Relaxed point defects in GaSe2H (Cc)

Each is one defect in a periodic cell, named by the atoms that it adds and removes. Nearby atoms may have rearranged, and its site needn't be the most stable one. Unless it was free, the lattice is the bulk crystal's, which may come from another functional.

Se in place of one H atom (Ga12H11Se25, charge -2, atomic moments summing to 0.7 μB), loosely relaxed in r2SCAN:
48
Lattice="-3.9083 8.2886 -5.2561 -0.2044 0 10.6593 8.0211 8.2886 -0.1471" pbc="T T T"
Se 1.81 11.443 -4.032
Ga 1.803 9.396 -2.888
Ga -1.934 5.216 -2.623
H -1.06 8.515 -2.457
H 3.23 12.526 -2.463
Se 3.842 9.285 -1.84
Se -0.227 9.263 -1.417
Se 4.017 13.234 -1.406
Se 0.021 5.247 -1.296
Ga 4.105 11.007 -0.075
Ga -0.089 7.221 0.012
H 1.074 12.076 0.2
H 0.887 3.865 0.257
H -3.077 8.034 0.279
Se 5.149 8.615 0.852
Se 1.781 3.22 1.297
Se -2.244 7.316 1.323
Se 1.842 11.392 1.287
Se 1.83 7.31 1.35
Se 6.064 11.908 1.503
Se 6.359 6.651 1.738
Ga 1.919 13.477 2.629
Ga 1.834 5.333 2.67
Ga 5.919 9.839 2.69
H -1.331 4.545 2.778
Ga -2.22 9.359 2.756
H 3.083 8.946 3.057
Se 3.883 5.329 3.877
Se 3.911 13.462 3.892
Se -0.116 1.154 4.039
Se -0.234 9.412 4.031
Se -0.121 5.272 4.095
Se 3.842 9.492 4.213
Ga -0.039 3.172 5.279
Ga 3.867 7.23 5.277
Ga -0.299 11.426 5.281
H 0.883 7.834 5.371
H 4.981 12.043 5.515
Ga 3.867 15.262 5.455
Se 1.67 7.256 6.51
Se 5.891 11.421 6.543
Se -2.001 7.108 6.633
Se 5.859 7.155 6.554
Se 1.818 3.066 6.737
H 2.864 4.573 8.126
H 6.799 8.544 8.293
Se 3.68 5.234 9.212
Se -0.332 0.875 9.481

Ga in place of one Se atom (Ga13H12Se23, charge +1), loosely relaxed in r2SCAN:
48
Lattice="-3.9083 8.2886 -5.2561 -0.2044 0 10.6593 8.0211 8.2886 -0.1471" pbc="T T T"
Se 2.015 11.381 -3.925
Ga 2.059 9.378 -2.664
Ga -1.842 5.213 -2.626
H 3.202 12.878 -2.529
H -0.842 8.718 -2.386
Se 4.044 13.503 -1.453
Se 0.124 5.225 -1.301
Se -0.018 9.337 -1.296
Se 4.03 9.384 -1.253
Ga 0.073 7.211 -0.045
Ga 4.03 11.488 -0.032
H 1.078 12.246 0.135
H 4.903 6.507 0.209
H 1.038 3.832 0.345
H -2.903 7.84 0.272
Ga 4.398 7.835 0.829
Se 1.858 11.52 1.208
Se -2.029 7.259 1.345
Se 5.932 11.481 1.308
Se 1.948 3.219 1.381
Se 1.904 7.42 1.523
Ga 5.556 9.375 2.408
Ga -2.011 9.406 2.619
Ga 1.869 13.575 2.627
Ga 2.028 5.303 2.704
H -0.939 4.546 2.851
H 2.658 9.281 3.545
Se -0.402 0.922 3.844
Se 4.08 5.469 3.852
Se -0.109 5.109 3.99
Se -0.144 9.352 4.07
Se 3.728 13.289 4.1
Se 3.894 9.582 4.309
Ga 4.428 15.314 4.89
Ga -0.151 2.867 5.14
Ga 3.948 7.342 5.318
Ga -0.124 11.339 5.35
H 1.009 7.85 5.646
H 4.938 11.898 5.694
Se 1.82 2.987 6.461
Se 5.936 7.263 6.615
Se -2.06 7.218 6.741
Se 1.876 7.247 6.711
Se 5.955 11.377 6.651
H 2.928 4.239 8.036
H 6.912 8.541 8.132
Se 3.614 5.05 9.111
Se -0.198 0.888 9.329

Ga in place of one Se atom (Ga13H12Se23, charge +3), relaxed in r2SCAN:
48
Lattice="-3.9083 8.2886 -5.2561 -0.2044 0 10.6593 8.0211 8.2886 -0.1471" pbc="T T T"
Se 2.054 11.455 -4.046
Se -1.91 7.225 -3.874
Ga 1.907 9.451 -2.833
Ga -1.797 5.207 -2.619
H 3.271 12.822 -2.436
H -0.906 8.763 -2.347
Se 3.962 9.367 -1.473
Se 4.125 13.423 -1.361
Se 0.18 5.209 -1.317
Se -0.022 9.372 -1.299
H 3.321 8.52 -0.439
Ga 0.088 7.205 -0.094
Ga 4.055 11.393 0.012
H 1.038 3.745 0.247
H 1.187 12.016 0.157
H -2.858 7.797 0.291
Se 6.074 11.08 1.154
Se 1.923 3.104 1.293
Se 1.938 11.391 1.278
Se -1.943 7.248 1.354
Se 1.954 7.263 1.497
Ga 4.574 7.105 2.12
Ga 1.828 5.148 2.637
Ga -1.932 9.408 2.584
Ga 1.919 13.535 2.617
Ga 5.835 9.327 2.691
H -1.004 4.318 2.853
H 2.777 9.172 3.357
Se -0.251 5.04 3.948
Se 3.914 5.403 3.865
Se -0.142 0.929 4.001
Se -0.047 9.372 4.004
Se 3.811 13.256 4.029
Se 3.897 9.495 4.284
Ga 4.488 15.289 4.84
Ga -0.079 2.92 5.283
Ga -0.116 11.351 5.277
Ga 3.833 7.288 5.462
H 0.92 7.92 5.488
H 4.992 11.886 5.683
Se 1.918 3.078 6.531
Se 5.925 7.172 6.52
Se 1.683 7.267 6.63
Se 5.959 11.351 6.686
H 7.029 8.516 8.045
H 2.874 4.49 8.115
Se 3.718 5.148 9.183
Se -0.121 0.859 9.254

Ga in place of one Se atom (Ga13H12Se23, charge -1), loosely relaxed in r2SCAN:
48
Lattice="-3.9083 8.2886 -5.2561 -0.2044 0 10.6593 8.0211 8.2886 -0.1471" pbc="T T T"
Se 2.045 11.423 -3.978
Se -2.524 7.555 -3.513
Ga 2.028 9.429 -2.694
Ga -2.014 5.379 -2.55
H -0.846 8.799 -2.294
H 3.148 12.73 -2.349
Se 4.05 9.413 -1.48
Se 0.001 5.387 -1.339
Se 3.966 13.376 -1.266
Se 0.008 9.378 -1.218
H -3.365 7.839 -0.398
H 4.813 7.95 -0.119
Ga 4.072 11.266 -0.003
H 1.046 3.886 0.211
Ga -0.101 7.224 0.184
H 1.099 12.039 0.265
Se 5.551 7.129 0.94
Se 2.039 7.25 1.248
Se 1.912 3.242 1.265
Se 1.952 11.444 1.349
Se 5.968 11.185 1.365
Se -1.96 7.098 1.626
Ga 5.814 9.075 2.501
Ga 1.997 5.334 2.626
Ga 1.965 13.606 2.607
Ga -1.993 9.2 2.704
H 2.83 8.55 2.849
H -0.909 4.628 3.062
Se 3.711 9.264 3.877
Se 3.925 13.594 3.932
Ga -0.255 0.561 4.02
Se 3.931 5.252 3.984
Se 0.032 5.116 4.107
Se -0.097 9.32 4.15
Ga 0.135 2.805 5.161
Ga 3.819 7.233 5.265
Ga -0.078 11.364 5.305
Ga 3.659 15.535 5.257
H 5.05 12.156 5.478
H 0.883 7.963 5.628
Se 5.814 7.308 6.546
Se 5.975 11.649 6.534
Se 1.756 7.299 6.688
Se 1.911 2.977 6.764
H 2.939 4.302 8.068
H 6.925 8.767 8.108
Se 3.722 5.113 9.131
Se -0.234 1.045 9.342

Ga in place of one Se atom (Ga13H12Se23, charge -3), relaxed in r2SCAN:
48
Lattice="-3.9083 8.2886 -5.2561 -0.2044 0 10.6593 8.0211 8.2886 -0.1471" pbc="T T T"
Ga 3.581 15.299 -4.973
Se 2.009 11.415 -3.94
H -1.374 7.959 -3.037
Ga -1.821 5.154 -2.558
Ga 1.918 9.481 -2.552
H 3.174 12.917 -2.494
Se -0.139 9.36 -1.35
Se 3.955 9.425 -1.363
Se 4.037 13.511 -1.42
Se 0.02 5.257 -1.104
H 5.766 7.512 -0.389
Ga 4.058 11.387 -0.074
Ga -0.05 7.393 -0.012
H -3.008 8.173 0.22
H 1.013 3.808 0.333
H 1.038 12.033 0.349
Ga 5.242 6.797 1.169
Se -2.192 7.452 1.311
Se 5.938 11.349 1.312
Se 1.926 3.196 1.374
Se 1.89 7.31 1.383
Se 1.988 11.493 1.367
Ga 5.858 9.018 2.207
Ga 1.918 5.328 2.662
Ga -2.171 9.512 2.734
Ga 2.062 13.598 2.73
H -1.051 4.418 2.801
H 2.859 8.8 3.163
Se -0.239 5.1 3.907
Se 4.058 13.609 3.938
Se -0.218 1.041 3.951
Se -0.177 9.441 4.046
Se 3.801 5.272 4.094
Se 3.863 9.364 4.11
Ga -0.104 2.982 5.243
Ga 3.89 7.284 5.356
Ga -0.111 11.402 5.365
H 4.982 12.184 5.507
H 0.997 7.912 5.672
Se -1.853 6.954 6.544
Se 5.815 11.424 6.541
Se 1.815 3.172 6.625
Se 5.887 7.245 6.617
Se 1.826 7.316 6.756
H 3.063 4.41 8.098
H 6.937 8.761 8.263
Se 3.767 5.165 9.226
Se -0.202 1.11 9.421

Ga in place of one Se atom (Ga13H12Se23, charge +2, atomic moments summing to 0.6 μB), loosely relaxed in r2SCAN:
48
Lattice="-3.9083 8.2886 -5.2561 -0.2044 0 10.6593 8.0211 8.2886 -0.1471" pbc="T T T"
Se -1.888 7.224 -3.908
Ga 2.039 9.316 -2.679
Ga -1.829 5.222 -2.62
H 3.239 12.883 -2.581
H -0.855 8.746 -2.401
Se 4.031 13.511 -1.476
Se 0.139 5.228 -1.298
Se -0.021 9.364 -1.316
Se 4.022 9.395 -1.261
Ga 0.052 7.226 -0.077
Ga 3.955 11.513 -0.054
H 1.035 12.242 0.118
H 1.086 3.816 0.325
H -2.904 7.839 0.261
H 5.072 6.652 0.426
Ga 4.226 7.904 0.791
Se 5.911 11.431 1.246
Se 1.813 11.505 1.19
Se -2.028 7.254 1.327
Se 1.974 3.189 1.371
Se 1.869 7.417 1.533
Ga 5.539 9.458 2.504
Ga -2.015 9.39 2.621
Ga 1.879 13.561 2.608
Ga 2.061 5.269 2.687
H -0.868 4.584 2.859
H 2.567 9.316 3.601
Se 4.114 5.457 3.819
Se -0.409 0.971 3.858
Se -0.062 5.127 4
Se -0.136 9.306 4.056
Se 3.753 13.266 4.056
Se 3.836 9.549 4.336
Ga 4.426 15.292 4.879
Ga -0.121 2.9 5.189
Ga 3.925 7.274 5.341
Ga -0.118 11.295 5.315
H 0.988 7.806 5.645
H 4.973 11.904 5.685
Se 1.869 2.987 6.481
Se 5.926 7.254 6.608
Se 1.882 11.286 6.639
Se 1.845 7.182 6.709
Se 5.971 11.384 6.662
H 2.887 4.33 8.101
H 6.918 8.539 8.122
Se 3.664 5.068 9.171
Se -0.194 0.873 9.322

Ga in place of one Se atom (Ga13H12Se23, charge -2, atomic moments summing to 0.5 μB), loosely relaxed in r2SCAN:
48
Lattice="-3.9083 8.2886 -5.2561 -0.2044 0 10.6593 8.0211 8.2886 -0.1471" pbc="T T T"
Se -2.196 7.303 -3.853
Se 2.029 11.43 -3.944
Ga 1.986 9.434 -2.655
Ga -2.052 5.301 -2.554
H -0.876 8.655 -2.373
H 3.081 12.794 -2.35
Se 3.993 9.427 -1.421
Se -0.049 5.36 -1.298
Se -0.108 9.337 -1.287
Se 3.894 13.465 -1.276
H -3.38 7.851 -0.665
H 4.904 7.945 -0.069
Ga 4.011 11.339 -0.019
H 1.035 3.894 0.215
Ga -0.148 7.22 0.19
H 1.016 12.043 0.244
Se 5.67 7.175 0.99
Se 1.875 3.233 1.284
Se 1.992 7.235 1.266
Se 5.919 11.289 1.316
Se 1.872 11.426 1.316
Se -1.995 7.158 1.646
Ga 6.031 9.197 2.522
Ga 1.897 13.559 2.622
Ga 1.926 5.329 2.661
Ga -1.969 9.25 2.734
H 2.914 8.59 2.859
H -0.955 4.605 3.111
Ga 0.105 0.836 3.826
Se 3.8 9.276 3.88
Se 3.875 13.486 3.899
Se 3.889 5.256 3.985
Se -0.023 5.123 4.153
Se -0.074 9.369 4.182
Ga 3.738 15.444 5.216
Ga 0.102 2.802 5.254
Ga 3.837 7.252 5.259
Ga -0.107 11.405 5.355
H 0.888 7.983 5.643
H 5.047 12.052 5.569
Se 5.802 7.255 6.573
Se 1.769 7.316 6.692
Se 5.912 11.531 6.661
Se 1.937 3.039 6.822
H 2.878 4.308 8.134
H 6.959 8.718 8.094
Se 3.692 5.147 9.187
Se -0.228 0.999 9.349

H in place of one Se atom (Ga12H13Se23, charge +1), loosely relaxed in r2SCAN:
48
Lattice="-3.9083 8.2886 -5.2561 -0.2044 0 10.6593 8.0211 8.2886 -0.1471" pbc="T T T"
Se -1.971 7.187 -3.846
Ga 1.938 9.331 -2.772
Ga -1.918 5.163 -2.591
H -0.939 8.717 -2.367
H 3.132 12.706 -2.449
Se 3.991 13.354 -1.391
Se 0.047 5.226 -1.295
Se -0.067 9.316 -1.307
Se 3.907 9.275 -1.299
H 3.208 8.455 -0.229
Ga -0.051 7.18 0.022
Ga 4.015 11.381 0.074
H 1.071 3.787 0.241
H 1.058 12.111 0.164
H -2.997 7.995 0.264
Se 1.93 3.16 1.313
Se -2.157 7.311 1.344
Se 5.98 11.31 1.312
Se 1.836 11.423 1.265
Se 1.869 7.302 1.385
H 5.969 7.914 1.623
Ga 6.007 9.21 2.484
Ga 1.996 5.271 2.618
Ga 1.889 13.527 2.609
Ga -2.014 9.408 2.659
H -0.964 4.486 2.921
H 3.024 8.798 2.98
Se 3.993 5.273 3.874
Se -0.062 1.048 4.001
Se -0.121 5.14 3.988
Se -0.099 9.333 4.038
Se 3.977 9.345 3.994
Se 3.77 13.274 4.048
Ga 4.359 15.302 4.925
Ga 3.943 7.207 5.231
Ga -0.038 3.009 5.277
Ga -0.097 11.303 5.339
H 0.966 7.849 5.544
H 4.949 11.836 5.628
Se 1.823 7.214 6.608
Se 5.898 7.199 6.578
Se 5.931 11.342 6.633
Se 1.862 3.117 6.675
Se 1.881 11.31 6.653
H 6.925 8.535 8.12
H 2.861 4.536 8.259
Se -0.235 0.88 9.345
Se 3.762 5.147 9.298

H in place of one Se atom (Ga12H13Se23, charge +2, atomic moments summing to 0.6 μB), loosely relaxed in r2SCAN:
48
Lattice="-3.9083 8.2886 -5.2561 -0.2044 0 10.6593 8.0211 8.2886 -0.1471" pbc="T T T"
Se -2.055 7.13 -3.858
Ga 2.015 9.33 -2.755
Ga -1.944 5.11 -2.6
H 3.091 12.745 -2.5
H -0.858 8.677 -2.435
Se 3.949 13.387 -1.433
Se -0.028 9.265 -1.343
Se 3.984 9.309 -1.266
Se -0.02 5.121 -1.238
H 3.285 8.479 -0.202
Ga -0.032 7.139 -0.003
Ga 3.855 11.432 0.023
H 0.938 12.173 0.071
H -2.97 8.001 0.245
H 1.098 3.665 0.319
Se 1.687 11.402 1.171
Se -2.141 7.322 1.317
Se 1.901 7.286 1.342
Se 2.006 3.12 1.381
H 5.815 8.23 1.494
Se 5.642 11.607 1.58
Ga 1.851 13.456 2.549
Ga 2.074 5.278 2.601
Ga 5.904 9.352 2.555
Ga -1.989 9.4 2.666
H -0.859 4.719 2.993
H 2.991 8.756 3.006
Se 4.086 5.32 3.827
Se -0.091 1.119 3.932
Se 3.812 13.106 3.918
Se 3.884 9.358 4.048
Se 0.022 5.227 4.08
Se -0.093 9.285 4.066
Ga 4.418 15.172 4.817
Ga -0.011 3.032 5.288
Ga 3.974 7.201 5.25
Ga -0.071 11.272 5.336
H 0.994 7.788 5.633
H 4.965 11.757 5.622
Se 5.939 7.164 6.579
Se 5.954 11.291 6.63
Se 1.879 3.115 6.697
Se 1.89 7.189 6.68
Se 1.905 11.318 6.663
H 6.938 8.464 8.092
H 2.871 4.522 8.293
Se -0.21 0.776 9.337
Se 3.792 5.132 9.321

H in place of one Ga atom (Ga11H13Se24, charge -2), loosely relaxed in r2SCAN:
48
Lattice="-3.9083 8.2886 -5.2561 -0.2044 0 10.6593 8.0211 8.2886 -0.1471" pbc="T T T"
Se -1.99 7.186 -3.939
Ga -1.981 5.176 -2.699
Ga 1.991 9.549 -2.658
H 3.1 12.802 -2.456
H -0.743 8.676 -2.359
Se -0.026 5.213 -1.372
Se 4.016 9.448 -1.393
Se -0.006 9.496 -1.37
Se 3.975 13.456 -1.404
H -0.612 6.231 -0.465
Ga 4.027 11.36 -0.034
H 5.055 7.959 0.171
H 1.142 3.771 0.321
H 1.036 12.061 0.29
H -3.158 7.776 0.6
Se 5.904 7.312 1.23
Se 1.822 7.054 1.292
Se 1.925 11.438 1.349
Se 5.967 11.392 1.292
Se 1.992 3.119 1.371
Se -2.024 7.316 1.435
H 2.599 7.914 2.273
Ga 1.944 13.571 2.621
Ga 2.077 5.215 2.713
Ga -2.065 9.323 2.693
Ga 5.848 9.431 2.657
H -0.936 4.582 2.971
Se 3.789 9.32 3.858
Se 3.884 13.526 3.948
Se -0.117 1.054 4.002
Se -0.115 9.411 4.045
Se -0.072 5.133 4.068
Se 3.95 5.23 4.123
Ga 3.938 7.361 5.21
Ga -0.119 2.994 5.319
Ga -0.048 11.372 5.346
Ga 3.872 15.486 5.262
H 4.909 12.037 5.425
H 0.971 7.985 5.604
Se 5.752 11.388 6.49
Se 5.867 7.261 6.611
Se 1.974 11.445 6.553
Se 1.877 7.416 6.658
Se 1.727 3.101 6.774
H 2.888 4.537 8.199
H 6.923 8.675 8.167
Se 3.743 5.194 9.25
Se -0.255 1.033 9.384
